Relaxed structures from a DFT study of interstitial H near the interface of Al2O3 on Al0.25Ga0.75N(0001)

They can include metastable forms and reference structures, such as a clean host or a free molecule. Learned potentials proposed many of the starting structures, and made any amorphous part.

A periodic cell (Al71Ga56H5N75O79, charge -1), relaxed in r2SCAN:
286
Lattice="11.4785 0 0 -0.4415 11.47 0 -0.3357 -0.4538 23.5157" pbc="T T T"
N 3.503 0.88 0.016
N 5.588 3.174 0.041
N 8.731 2.395 0.145
N 2.539 3.988 0.12
N 10.958 4.799 0.096
N 7.857 5.495 0.069
N 0.809 10.092 0.053
N 0.364 1.682 0.19
N 4.726 6.289 0.204
N 6.934 8.59 0.178
N 6.545 0.161 0.312
N 1.748 7.079 0.266
N 10.056 7.842 0.294
N 3.962 9.327 0.257
N 9.124 10.915 0.314
Al 5.182 1.456 0.729
Ga 2.189 2.172 0.723
Ga 10.483 3.012 0.737
Ga 7.359 3.718 0.686
Ga 4.33 4.463 0.763
Ga 1.227 5.25 0.792
Ga 9.585 6.003 0.797
Ga 6.551 6.763 0.781
Al 3.497 7.57 0.839
Ga 0.364 8.35 0.837
Ga 2.574 10.619 0.756
Ga 10.963 11.339 0.797
Al 8.293 0.715 0.871
Ga 8.682 9.083 0.883
Al 5.679 9.832 0.859
N 5.17 1.394 2.672
N 2.152 2.167 2.697
N 10.514 2.972 2.693
N 7.396 3.728 2.685
N 4.315 4.491 2.722
N 1.239 5.304 2.747
N 6.522 6.8 2.734
N 3.396 7.559 2.725
N 5.662 9.893 2.744
N 2.552 10.67 2.716
N 10.947 11.374 2.74
N 8.239 0.682 2.75
N 9.61 6.016 2.752
N 0.392 8.308 2.78
N 8.724 9.09 2.802
Al 6.501 0.184 3.339
Al 3.441 0.932 3.337
Ga 8.733 2.477 3.348
Ga 5.635 3.197 3.322
Ga 2.547 3.977 3.339
Ga 3.867 9.363 3.344
Ga 0.363 1.701 3.35
Ga 10.947 4.749 3.371
Ga 7.831 5.505 3.357
Ga 4.75 6.284 3.353
Al 1.68 7.045 3.367
Ga 10.067 7.808 3.374
Ga 6.952 8.58 3.405
Ga 0.807 10.118 3.388
Ga 9.162 10.89 3.385
N 6.512 0.181 5.238
N 3.397 0.9 5.253
N 0.306 1.728 5.307
N 8.775 2.481 5.306
N 5.635 3.223 5.28
N 2.54 3.98 5.289
N 10.916 4.709 5.328
N 7.8 5.551 5.311
N 4.786 6.318 5.307
N 1.655 7.039 5.262
N 10.021 7.843 5.32
N 3.829 9.389 5.291
N 0.819 10.135 5.33
N 9.165 10.842 5.335
N 6.978 8.565 5.355
Ga 8.277 0.684 5.921
Ga 5.168 1.438 5.903
Ga 2.092 2.2 5.949
Al 10.495 2.963 5.945
Ga 7.406 3.739 5.92
Ga 4.309 4.517 5.905
Ga 1.213 5.255 5.943
Ga 9.597 6.031 5.918
Al 6.515 6.81 5.921
Ga 3.419 7.584 5.92
Ga 0.334 8.334 5.922
Al 8.723 9.091 5.929
Ga 5.617 9.87 5.92
Al 2.543 10.633 5.927
Ga 11.382 -0.077 5.958
N 5.15 1.461 7.849
N 4.254 4.513 7.847
N 6.507 6.814 7.809
N 8.733 9.109 7.821
N 2.555 10.61 7.825
N -0.071 -0.04 7.913
N 8.272 0.712 7.874
N 2.051 2.241 7.928
N 10.485 2.909 7.851
N 7.426 3.709 7.871
N 1.236 5.222 7.902
N 9.605 6.021 7.856
N 3.411 7.627 7.862
N 0.321 8.334 7.855
N 5.557 9.879 7.864
Ga 6.942 8.629 8.446
Ga 6.487 0.197 8.494
Ga 3.388 0.925 8.507
Al 0.32 1.699 8.539
Al 8.736 2.454 8.461
Ga 5.612 3.253 8.452
Al 2.555 3.99 8.502
Ga 10.9 4.729 8.509
Ga 7.827 5.537 8.475
Ga 4.726 6.321 8.464
Ga 1.644 7.058 8.485
Ga 10.043 7.805 8.503
Al 3.829 9.368 8.505
Ga 0.792 10.098 8.536
Ga 9.181 10.894 8.5
N 8.76 2.467 10.341
N 6.444 0.211 10.441
N 5.59 3.293 10.389
N 2.638 4 10.423
N 7.8 5.554 10.421
N 4.735 6.301 10.389
N 1.606 7.035 10.392
N 10.03 7.778 10.441
N 6.913 8.719 10.374
N 3.816 9.406 10.396
N 9.199 10.9 10.445
N 3.367 0.9 10.475
N 0.299 1.694 10.489
N 10.855 4.694 10.462
N 0.83 10.059 10.496
Ga 7.401 3.731 10.914
Ga 5.128 1.523 11.018
Ga 2.086 2.234 11.045
Al 10.441 2.935 11.04
Al 4.368 4.586 11.041
Ga 1.222 5.226 10.974
Ga 6.485 6.888 10.97
Ga 8.725 9.12 10.999
Al 5.56 9.916 11
Ga 8.255 0.689 11.068
Ga 0.318 8.255 11.15
Al 2.539 10.605 11.104
Ga -0.07 -0.172 11.179
Ga 9.547 6.017 11.159
Ga 3.398 7.539 11.15
H 4.403 7.979 12.47
H 8.255 0.684 12.602
O 7.375 3.393 12.75
O 2.701 6.595 12.685
O 6.704 7.38 12.72
O 0.889 4.817 12.758
O 4.799 4.762 12.792
O 9.096 9.003 12.816
O 5.448 10.052 12.757
O 4.797 2.017 12.855
O 10.389 2.857 12.868
O 2.613 10.806 12.901
O 1.931 2.329 12.998
O 9.088 6.133 13.002
O 0.239 7.897 13.044
O -0.223 10.763 12.989
Al 0.524 3.336 13.641
Al 5.747 3.404 13.632
Al 8.232 7.667 13.561
Al 1.091 6.353 13.697
Al 5.459 8.386 13.674
Al 8.77 2.872 13.776
Al 4.195 10.778 13.825
Al 3.865 5.943 13.854
Al 10.618 9.206 13.917
Al 3.397 2.138 13.987
Al 1.168 11.186 14.175
O 8.718 1.298 14.639
O 5.569 0.425 14.842
O -0.231 5.715 14.805
Al 9.46 5.777 14.763
O 5.069 6.856 14.755
O 6.975 8.601 14.764
O 4.227 9.312 14.815
O 4.204 3.503 14.87
O 2.419 5.912 14.942
O 3.132 0.679 15.003
O 0.459 0.853 15.033
O 9.137 4.023 15.03
O 9.513 7.665 15.006
O 6.785 2.933 15.081
O 0.782 9.7 15.136
O 9.513 10.208 15.114
Al 10.193 0.456 15.246
O 0.76 3.375 15.388
Al 7.079 1.098 15.452
O 7.504 5.866 15.499
Al 8.042 9.551 15.845
Al 6.476 7.234 15.95
Al 7.564 4.184 16.171
Al 4.535 0.74 16.369
Al -0.125 4.78 16.357
O 7.3 11.023 16.412
Al 3.987 8.985 16.501
Al 0.542 1.945 16.562
Al 4.373 3.851 16.616
Al 2.273 6.267 16.632
O 2.458 8.057 16.744
O 10.325 1.247 16.796
Al 0.986 9.147 16.781
O 9.71 5.721 16.855
Al 9.595 7.493 16.933
O 7.95 8.202 17.013
O 6.168 1.346 17.054
O 3.83 2.252 17.146
O 5.961 4.423 17.226
O 5.26 7.882 17.174
O 0.726 5.981 17.31
O 10.811 8.763 17.296
O 3.968 10.621 17.272
O 3.315 5.068 17.414
O -0.218 3.391 17.561
O 8.511 3.693 17.659
Al 7.184 0.29 17.936
O 1.514 1.32 17.987
Al 9.63 2.373 17.958
O 1.6 9.817 18.363
Al 9.09 5.243 18.573
O 8.499 1.107 18.669
Al 3.287 2.226 18.825
O 9.734 7.135 18.894
Al 5.083 7.565 18.919
Al 5.919 4.54 19.045
Al 10.291 9.171 18.994
Al 1.532 -0.084 19.098
O 5.917 10.695 19.076
O 8.698 10.015 19.203
Al 4.101 10.556 19.191
O -0.613 10.895 19.191
Al 0.29 3.343 19.338
O 2.118 3.558 19.263
Al 2.986 5.179 19.309
O 3.774 8.726 19.261
O 4.703 5.913 19.361
O 3.422 0.515 19.457
O 10.577 2.036 19.491
O 4.801 3.198 19.534
O 10.64 4.814 19.52
O 1.813 6.564 19.474
Al 1.987 8.367 19.542
Al 9.863 0.37 19.56
O 7.548 5.108 19.581
Al -0.099 6.536 19.593
Al 7.123 9.586 19.7
O 6.509 7.996 19.783
O 0.17 8.404 19.922
O 1.598 -0.334 21.017
O 6.718 1.973 21.218
O 0.551 3.502 21.23
O 3.089 4.989 21.208
O 4.011 10.529 21.19
O 9.303 0.513 21.288
O 3.426 2.181 21.429
Al 5.238 2.845 21.426
O 5.819 4.659 21.444
O 10.867 6.286 21.421
O 2.072 8.62 21.358
Al 3.204 0.363 21.549
O 8.94 3.754 21.473
Al 7.605 5.035 21.52
O 7.249 9.659 21.476
O 8.037 6.832 21.595
O 4.842 7.556 21.605
O 10.044 9.19 21.583
Al 0.492 9.521 21.618
Al 10.605 4.472 21.678
Al 6.641 7.98 21.744
Al 8.341 2.025 21.761
Al 2.245 3.522 21.752
Al 4.499 5.805 21.851
Al 3.697 8.925 21.909
Al 9.665 7.44 21.971
Al 8.759 10.379 22.011
H 0.026 1.209 22.683
H 6.231 -0.308 22.801
H 1.37 6.643 22.761

A periodic cell (Al71Ga56H5N75O79, charge +1), relaxed in r2SCAN:
286
Lattice="11.4785 0 0 -0.4415 11.47 0 -0.3357 -0.4538 23.5157" pbc="T T T"
N 3.488 0.887 0.021
N 5.574 3.179 0.039
N 2.525 4.001 0.128
N 10.945 4.797 0.124
N 7.839 5.497 0.07
N 0.797 10.092 0.067
N 0.353 1.684 0.199
N 8.719 2.401 0.155
N 4.708 6.292 0.205
N 6.916 8.595 0.187
N 6.532 0.165 0.317
N 1.731 7.082 0.281
N 10.036 7.846 0.329
N 3.944 9.33 0.258
N 9.111 10.923 0.333
Al 5.171 1.458 0.729
Ga 2.178 2.179 0.726
Ga 7.345 3.721 0.691
Ga 10.472 3.006 0.753
Ga 4.319 4.466 0.769
Ga 1.218 5.256 0.81
Ga 9.566 6.003 0.814
Ga 6.535 6.766 0.783
Al 3.482 7.574 0.847
Ga 2.562 10.624 0.764
Ga 10.953 11.341 0.808
Al 8.279 0.721 0.882
Ga 0.351 8.353 0.854
Ga 8.662 9.094 0.902
Al 5.661 9.838 0.862
N 5.168 1.392 2.674
N 2.15 2.167 2.702
N 10.512 2.968 2.708
N 7.393 3.725 2.69
N 4.313 4.489 2.728
N 6.519 6.798 2.739
N 3.395 7.558 2.735
N 5.656 9.892 2.749
N 2.549 10.667 2.725
N 8.236 0.682 2.761
N 1.236 5.302 2.763
N 9.608 6.013 2.769
N 0.39 8.305 2.796
N 8.721 9.09 2.82
N 10.946 11.37 2.751
Al 6.499 0.182 3.34
Al 3.441 0.93 3.336
Ga 8.731 2.473 3.349
Ga 5.634 3.191 3.318
Ga 2.546 3.973 3.34
Ga 3.866 9.362 3.348
Ga 0.364 1.696 3.351
Ga 10.947 4.745 3.377
Ga 7.827 5.501 3.356
Ga 4.748 6.282 3.35
Al 1.681 7.044 3.373
Ga 10.066 7.806 3.381
Ga 6.947 8.579 3.403
Ga 0.806 10.114 3.394
Ga 9.16 10.892 3.389
N 6.52 0.173 5.243
N 3.406 0.891 5.256
N 0.316 1.716 5.312
N 8.783 2.47 5.311
N 5.644 3.209 5.28
N 2.547 3.971 5.296
N 10.929 4.701 5.344
N 7.81 5.54 5.316
N 4.794 6.31 5.312
N 1.669 7.032 5.273
N 10.036 7.835 5.338
N 3.841 9.382 5.303
N 0.828 10.123 5.343
N 9.173 10.836 5.344
N 6.988 8.559 5.356
Ga 8.285 0.675 5.918
Ga 5.176 1.424 5.897
Ga 2.101 2.186 5.939
Al 10.505 2.948 5.934
Ga 7.415 3.725 5.905
Ga 4.322 4.502 5.886
Ga 1.23 5.251 5.936
Ga 9.607 6.021 5.911
Al 6.528 6.804 5.901
Ga 3.431 7.577 5.914
Ga 0.353 8.323 5.925
Al 8.731 9.085 5.92
Ga 5.633 9.863 5.913
Al 2.554 10.627 5.922
Ga 11.391 -0.087 5.953
N 10.503 2.89 7.848
N 4.278 4.491 7.835
N 6.535 6.806 7.794
N 8.75 9.099 7.821
N 2.574 10.6 7.827
N -0.052 -0.06 7.919
N 8.288 0.699 7.883
N 5.166 1.437 7.853
N 2.066 2.222 7.925
N 7.442 3.689 7.865
N 1.266 5.22 7.918
N 9.623 6.005 7.868
N 3.438 7.616 7.875
N 0.362 8.31 7.88
N 5.59 9.867 7.869
Ga 5.632 3.226 8.431
Ga 7.828 5.511 8.432
Ga 4.764 6.294 8.413
Ga 6.965 8.611 8.439
Ga 6.507 0.185 8.498
Ga 3.404 0.914 8.503
Al 0.339 1.68 8.53
Al 8.754 2.44 8.451
Al 2.582 3.963 8.474
Ga 10.931 4.699 8.458
Ga 1.687 7.043 8.502
Ga 10.066 7.807 8.461
Al 3.861 9.371 8.472
Ga 0.817 10.09 8.527
Ga 9.198 10.884 8.491
N 8.783 2.458 10.341
N 4.784 6.274 10.339
N 5.611 3.26 10.374
N 2.662 3.975 10.395
N 10.901 4.671 10.44
N 7.801 5.521 10.401
N 10.072 7.771 10.42
N 6.947 8.684 10.387
N 3.862 9.405 10.375
N 9.221 10.88 10.444
N 6.468 0.194 10.467
N 3.378 0.879 10.48
N 0.312 1.676 10.488
N 1.7 7.016 10.494
N 0.859 10.036 10.505
Ga 7.408 3.693 10.905
Ga 1.248 5.186 10.9
Ga 9.562 5.987 10.929
Ga 5.132 1.504 11.026
Ga 2.099 2.216 11.048
Al 10.462 2.915 11.034
Al 4.395 4.556 10.98
Ga 6.513 6.862 10.972
Ga 3.507 7.588 10.976
Ga 8.753 9.108 10.993
Al 5.602 9.899 10.99
Ga 8.285 0.676 11.063
Ga 0.349 8.249 11.124
Al 2.563 10.593 11.117
Ga -0.051 -0.183 11.167
H 8.31 0.704 12.598
O 4.756 4.76 12.741
O 1.127 4.958 12.739
O 5.359 9.871 12.735
O 7.362 3.413 12.755
O 6.656 7.294 12.764
O 3.893 7.452 12.782
O 9.088 8.99 12.827
O 4.757 2.026 12.85
O 10.411 2.964 12.866
O 9.205 6.242 12.927
O 2.611 10.783 12.917
O 1.892 2.389 12.979
H 10.056 6.725 13.042
O -0.22 10.742 12.98
O 0.15 7.805 13.054
Al 5.704 3.396 13.619
Al 0.538 3.482 13.644
Al 8.142 7.747 13.624
Al 5.32 8.265 13.71
Al 8.768 2.854 13.754
Al 4.002 6.005 13.813
Al 0.856 6.338 13.819
Al 4.192 10.708 13.83
Al 10.598 9.27 13.946
Al 3.345 2.165 13.986
Al 1.158 11.186 14.192
O 8.683 1.288 14.628
O -0.406 5.424 14.646
O 2.419 6.159 14.666
O 5.536 0.391 14.822
O 4.141 3.561 14.838
O 6.943 8.589 14.785
O 5.113 6.76 14.923
O 4.24 9.288 14.872
O 3.08 0.711 15.011
O 0.424 0.82 15.047
Al 9.306 5.71 14.997
O 9.498 7.587 15.003
O 6.676 2.907 15.082
O 9.006 3.963 15.059
O 0.727 9.659 15.108
O 9.465 10.199 15.127
Al 10.154 0.458 15.272
Al 7.035 1.085 15.443
O 0.851 3.369 15.385
O 7.502 5.84 15.558
Al 7.994 9.562 15.885
Al 6.49 7.237 16.042
Al 7.457 4.112 16.209
Al -0.079 4.747 16.339
Al 4.499 0.762 16.366
Al 2.362 6.369 16.44
O 7.269 11.035 16.43
Al 0.553 1.935 16.559
Al 4.335 3.872 16.591
Al 4.018 9.042 16.57
O 2.498 8.121 16.721
O 10.308 1.29 16.789
O 9.74 5.714 16.849
Al 0.972 9.127 16.775
O 0.745 6.158 16.894
O 6.14 1.354 17.04
Al 9.615 7.497 16.991
O 7.954 8.181 17.013
O 3.804 2.278 17.133
O 5.916 4.415 17.244
O 5.287 7.943 17.232
O 3.265 5.127 17.296
O 10.783 8.803 17.305
O 3.946 10.671 17.302
O -0.199 3.419 17.547
O 8.487 3.71 17.668
Al 7.15 0.317 17.954
O 1.506 1.323 17.984
Al 9.609 2.394 17.96
O 1.552 9.815 18.359
Al 9.065 5.242 18.587
O 8.48 1.13 18.664
Al 3.272 2.245 18.824
O 9.709 7.13 18.881
Al 5.054 7.588 18.963
Al 10.279 9.241 19.001
Al 1.521 -0.072 19.105
Al 5.876 4.548 19.077
O 5.894 10.718 19.096
O 2.1 3.598 19.207
O 8.673 10.037 19.202
Al 4.08 10.58 19.23
O -0.636 10.945 19.196
Al 0.276 3.377 19.343
Al 2.915 5.228 19.259
O 4.638 5.923 19.312
O 3.73 8.742 19.259
O 1.681 6.571 19.364
O 3.391 0.533 19.47
O 10.555 2.077 19.484
O 4.781 3.187 19.536
O 10.64 4.854 19.486
Al 1.937 8.376 19.531
Al 9.839 0.409 19.576
O 7.518 5.125 19.581
Al -0.185 6.581 19.703
Al 7.103 9.612 19.726
O 6.492 8.018 19.804
O 0.115 8.435 19.953
O 1.579 -0.341 21.024
O 6.706 1.994 21.219
O 0.538 3.537 21.221
O 3.031 5.041 21.18
O 3.977 10.534 21.195
O 9.286 0.533 21.298
O 3.392 2.206 21.432
Al 5.217 2.848 21.431
O 5.782 4.678 21.417
O 2.041 8.592 21.35
O 8.927 3.771 21.473
Al 7.58 5.048 21.527
O 10.808 6.289 21.461
O 7.227 9.68 21.496
Al 3.173 0.38 21.562
O 8.009 6.844 21.606
O 4.813 7.561 21.591
O 10.012 9.2 21.613
Al 0.47 9.524 21.639
Al 10.584 4.466 21.731
Al 8.323 2.041 21.775
Al 2.229 3.557 21.765
Al 6.617 7.996 21.757
Al 4.458 5.814 21.855
Al 3.663 8.925 21.911
Al 9.619 7.462 22.018
Al 8.739 10.399 22.032
H 0.011 1.207 22.693
H 6.225 -0.306 22.807
H 1.361 6.648 22.775

A periodic cell (Al71Ga56H5N75O79, net moment 1 μB), relaxed in r2SCAN:
286
Lattice="11.4785 0 0 -0.4415 11.47 0 -0.3357 -0.4538 23.5157" pbc="T T T"
N 3.488 0.881 0.025
N 5.57 3.174 0.039
N 2.522 3.998 0.128
N 10.943 4.795 0.113
N 7.834 5.493 0.066
N 0.796 10.088 0.065
N 0.353 1.681 0.191
N 8.717 2.401 0.153
N 4.706 6.288 0.198
N 6.914 8.593 0.186
N 6.532 0.164 0.313
N 1.733 7.08 0.275
N 10.034 7.844 0.327
N 3.947 9.329 0.257
N 9.107 10.921 0.323
Al 5.171 1.454 0.731
Ga 2.178 2.175 0.723
Ga 10.473 3.005 0.744
Ga 7.343 3.717 0.688
Ga 4.317 4.464 0.765
Ga 1.214 5.254 0.803
Ga 9.565 5.999 0.806
Ga 6.532 6.763 0.778
Al 3.485 7.573 0.841
Ga 0.351 8.349 0.847
Ga 2.562 10.619 0.763
Ga 10.95 11.338 0.798
Al 8.279 0.719 0.876
Ga 8.662 9.093 0.897
Al 5.663 9.838 0.861
N 5.173 1.39 2.672
N 2.157 2.162 2.695
N 10.518 2.964 2.697
N 7.397 3.723 2.682
N 4.319 4.486 2.722
N 6.523 6.795 2.731
N 3.403 7.556 2.725
N 5.661 9.891 2.745
N 2.555 10.665 2.721
N 10.949 11.367 2.739
N 8.239 0.679 2.752
N 1.242 5.299 2.753
N 9.612 6.008 2.759
N 0.396 8.303 2.786
N 8.725 9.088 2.812
Al 6.505 0.181 3.339
Al 3.447 0.927 3.335
Ga 0.37 1.691 3.343
Ga 8.735 2.47 3.342
Ga 5.64 3.189 3.318
Ga 2.554 3.968 3.333
Ga 4.754 6.279 3.348
Ga 3.872 9.359 3.345
Ga 10.953 4.74 3.369
Ga 7.832 5.498 3.351
Al 1.689 7.042 3.361
Ga 10.071 7.803 3.371
Ga 6.951 8.576 3.397
Ga 0.81 10.114 3.386
Ga 9.165 10.891 3.382
N 6.53 0.173 5.238
N 3.419 0.89 5.253
N 0.329 1.709 5.298
N 8.79 2.467 5.297
N 5.657 3.208 5.276
N 2.564 3.963 5.284
N 10.944 4.694 5.33
N 7.821 5.538 5.304
N 4.806 6.307 5.305
N 1.685 7.031 5.253
N 10.048 7.834 5.322
N 6.996 8.556 5.345
N 3.85 9.38 5.296
N 0.839 10.125 5.33
N 9.183 10.838 5.332
Ga 8.295 0.674 5.92
Ga 5.189 1.425 5.902
Ga 2.11 2.184 5.939
Al 10.514 2.937 5.919
Ga 7.429 3.724 5.908
Ga 4.336 4.499 5.888
Ga 1.251 5.25 5.918
Ga 9.619 6.017 5.899
Al 6.541 6.801 5.899
Ga 3.444 7.574 5.913
Ga 0.371 8.322 5.909
Al 8.742 9.085 5.905
Ga 5.642 9.863 5.91
Al 2.564 10.626 5.92
Ga -0.078 -0.091 5.953
N 10.512 2.865 7.818
N 4.3 4.487 7.832
N 9.65 5.999 7.844
N 6.553 6.804 7.786
N 0.391 8.311 7.85
N 8.762 9.1 7.794
N 2.589 10.6 7.822
N -0.039 -0.067 7.912
N 8.301 0.696 7.88
N 5.182 1.442 7.854
N 2.077 2.22 7.922
N 7.464 3.69 7.862
N 1.304 5.219 7.881
N 3.457 7.614 7.868
N 5.6 9.87 7.857
Ga 5.657 3.231 8.445
Ga 10.97 4.676 8.402
Ga 7.859 5.517 8.443
Ga 4.784 6.293 8.417
Ga 10.09 7.812 8.427
Ga 6.981 8.616 8.429
Ga 6.52 0.182 8.503
Ga 3.419 0.913 8.506
Al 0.348 1.673 8.534
Al 8.769 2.436 8.457
Al 2.603 3.961 8.473
Ga 1.7 7.039 8.494
Al 3.876 9.37 8.471
Ga 0.831 10.084 8.528
Ga 9.21 10.874 8.494
N 8.797 2.453 10.346
N 10.991 4.6 10.33
N 4.801 6.276 10.341
N 5.643 3.271 10.387
N 2.694 3.967 10.394
N 7.856 5.544 10.401
N 10.116 7.804 10.353
N 6.96 8.701 10.362
N 3.874 9.402 10.369
N 9.23 10.863 10.442
N 6.479 0.195 10.465
N 3.398 0.88 10.479
N 0.322 1.657 10.495
N 1.71 7.008 10.477
N 0.876 10.035 10.496
Ga 7.448 3.721 10.931
Ga 1.27 5.174 10.889
Ga 9.717 5.979 10.906
Ga 5.153 1.511 11.029
Ga 2.108 2.212 11.046
Al 10.478 2.915 11.032
Al 4.417 4.559 10.992
Ga 6.541 6.874 10.961
Ga 3.511 7.585 10.972
Ga 8.773 9.076 10.982
Al 5.609 9.902 11.007
Ga 8.3 0.666 11.073
Ga 0.362 8.248 11.14
Al 2.571 10.591 11.11
Ga -0.046 -0.204 11.173
H 8.321 0.624 12.605
O 1.095 4.959 12.729
O 6.541 7.445 12.71
O 5.296 9.929 12.746
O 7.348 3.364 12.769
O 4.742 4.769 12.763
H 9.275 5.865 12.795
O 3.828 7.473 12.79
O 9.079 8.856 12.812
O 4.749 2.023 12.853
O 10.392 2.992 12.877
O 2.565 10.786 12.906
O 1.885 2.396 12.979
O -0.264 10.71 12.985
O 0.213 7.873 13.053
O 8.52 5.972 13.454
Al 5.695 3.395 13.633
Al 0.527 3.489 13.64
Al 8.051 7.706 13.641
Al 5.253 8.308 13.705
Al 8.758 2.918 13.815
Al 3.959 6.028 13.814
Al 0.765 6.349 13.79
Al 4.13 10.76 13.854
Al 3.333 2.153 13.983
Al 10.558 9.185 13.957
Al 1.117 11.152 14.177
O 8.675 1.311 14.619
O 11 5.444 14.652
O 2.361 6.154 14.652
O 5.539 0.403 14.837
O 6.916 8.572 14.821
O 4.121 3.535 14.851
O 5.084 6.776 14.925
O 4.196 9.317 14.881
O 3.102 0.672 14.988
O 0.426 0.829 15.035
O 6.66 2.925 15.108
Al 9.222 5.731 15.097
O 9.521 7.655 15.091
O 0.712 9.663 15.139
O 9.443 10.22 15.083
Al 10.149 0.468 15.243
O 8.995 3.941 15.201
Al 7.039 1.094 15.443
O 0.822 3.377 15.385
O 7.452 5.838 15.845
Al 8.005 9.561 15.877
Al 6.446 7.257 16.087
Al 7.419 4.086 16.307
Al -0.125 4.75 16.331
Al 4.507 0.76 16.373
Al 2.33 6.357 16.423
O 7.271 11.04 16.417
Al 0.537 1.938 16.555
Al 4.306 3.853 16.601
Al 3.983 9.045 16.575
O 2.475 8.109 16.739
O 10.299 1.286 16.778
Al 0.957 9.131 16.794
O 9.741 5.742 16.919
O 0.734 6.124 16.925
Al 9.595 7.536 17.012
O 6.141 1.353 17.054
O 3.782 2.257 17.143
O 7.942 8.25 17.073
O 5.867 4.332 17.312
O 3.252 5.129 17.295
O 5.247 7.955 17.256
O 3.935 10.672 17.315
O 10.782 8.818 17.352
O -0.221 3.418 17.552
O 8.47 3.702 17.752
Al 7.155 0.303 17.947
O 1.486 1.321 17.99
Al 9.607 2.388 17.962
O 1.558 9.818 18.375
Al 9.044 5.251 18.61
O 8.481 1.115 18.664
Al 3.257 2.237 18.833
O 9.702 7.168 18.937
Al 5.036 7.583 18.981
Al 10.264 9.227 19.042
Al 1.51 -0.074 19.113
Al 5.852 4.53 19.116
O 5.89 10.71 19.092
O 2.088 3.597 19.207
Al 2.894 5.23 19.248
O 8.671 10.047 19.245
Al 4.074 10.582 19.232
O -0.64 10.938 19.221
Al 0.263 3.375 19.339
O 4.616 5.917 19.332
O 3.724 8.745 19.287
O 1.672 6.576 19.378
O 3.379 0.53 19.482
O 10.551 2.071 19.49
O 10.627 4.858 19.515
Al 1.935 8.38 19.543
Al 9.834 0.403 19.583
O 4.757 3.167 19.57
O 7.493 5.144 19.605
Al -0.189 6.588 19.714
Al 7.094 9.599 19.717
O 6.484 8.005 19.81
O 0.125 8.444 19.983
O 1.575 -0.344 21.037
O 6.698 1.989 21.226
O 0.531 3.527 21.222
O 3.013 5.038 21.183
O 3.98 10.541 21.202
O 9.28 0.537 21.305
O 3.374 2.197 21.449
Al 5.203 2.834 21.442
O 5.77 4.668 21.418
O 2.047 8.591 21.365
O 8.917 3.77 21.473
Al 7.57 5.048 21.53
O 10.815 6.294 21.475
O 7.209 9.678 21.495
Al 3.167 0.375 21.566
O 8.005 6.843 21.616
O 4.81 7.557 21.595
O 10.001 9.198 21.614
Al 0.47 9.518 21.64
Al 10.578 4.469 21.713
Al 8.318 2.041 21.774
Al 2.218 3.553 21.765
Al 4.446 5.81 21.845
Al 6.612 7.992 21.758
Al 3.667 8.928 21.91
Al 9.615 7.461 22.016
Al 8.725 10.396 22.02
H 0.014 1.205 22.684
H 6.221 -0.308 22.803
H 1.362 6.647 22.77
